Relaxed point defects in Ti9Ni7O24 (R3)

Each is one defect in a periodic cell, named by the atoms that it adds and removes. Nearby atoms may have rearranged, and its site needn't be the most stable one. Unless it was free, the lattice is the bulk crystal's, which may come from another functional.

One O vacancy (Ni14O47Ti18, net moment 24 μB), relaxed in r2SCAN:
79
Lattice="5.0328 8.7171 0 5.0328 -8.7171 0 0 29.057 -9.1704" pbc="T T T"
Ti 5.06 26.17 -8.961
Ni 2.525 30.505 -8.945
Ni 7.532 30.502 -8.947
Ni 4.965 34.91 -8.934
O 6.723 20.177 -7.994
O 4.281 21.896 -7.99
O 1.55 23.307 -7.987
O 6.575 23.294 -7.969
O 4.22 24.62 -7.998
O 9.243 24.563 -7.997
O 1.751 26.249 -7.969
O 6.808 26.225 -8.003
O 4.109 27.619 -8.004
O 6.759 28.886 -7.971
O 4.319 30.585 -7.988
Ti 5.06 20.439 -7.165
Ti 7.594 24.644 -7.162
Ti 2.461 24.72 -7.164
Ti 5.066 29.087 -7.16
Ti 5.051 14.518 -6.598
Ti 2.482 18.871 -6.553
Ti 7.546 18.892 -6.574
Ti 5.014 23.306 -6.577
O 5.758 12.986 -5.777
O 3.346 14.674 -5.785
O 6.005 15.916 -5.775
O 3.271 17.357 -5.813
O 8.268 17.36 -5.774
O 0.81 19.036 -5.753
O 8.51 20.285 -5.79
O 3.339 23.391 -5.775
O 6.001 24.657 -5.77
O 5.857 19.036 -5.744
O 3.492 20.239 -5.737
O 5.716 21.72 -5.724
Ni 5.025 8.717 -4.797
Ni 2.543 13.086 -4.811
Ni 7.529 13.092 -4.805
Ni 5.037 17.404 -4.807
Ni 2.516 15.986 -4.363
Ni 7.559 15.982 -4.354
Ti 5.018 20.332 -4.382
Ni 5.024 11.617 -4.347
O 4.1 4.38 -3.423
O 6.737 5.671 -3.393
O 4.316 7.337 -3.389
O 1.541 8.76 -3.382
O 6.584 8.774 -3.399
O 4.197 10.019 -3.384
O 9.245 10.079 -3.425
O 1.748 11.67 -3.435
O 6.82 11.711 -3.384
O 4.062 13.133 -3.398
O 6.731 14.387 -3.388
O 4.305 16.069 -3.404
Ti 5.069 5.83 -2.563
Ti 2.52 10.128 -2.565
Ti 7.504 10.168 -2.571
Ti 5.035 14.535 -2.621
Ti 5.028 -0.014 -1.978
Ti 7.553 4.346 -1.988
Ti 2.525 4.353 -1.982
Ti 5.021 8.707 -1.993
O 3.338 0.134 -1.195
O 5.998 1.385 -1.185
O 3.242 2.823 -1.184
O 8.271 2.817 -1.197
O 5.872 4.47 -1.226
O 3.489 5.737 -1.181
O 5.736 7.17 -1.163
O 3.357 8.84 -1.152
O 6.003 10.104 -1.19
O 5.718 -1.535 -1.139
O 0.836 4.511 -1.138
O 8.528 5.727 -1.136
Ni 5.028 -5.839 -0.227
Ni 2.488 -1.452 -0.221
Ni 5.038 2.913 -0.239
Ni 7.691 -1.489 -0.122
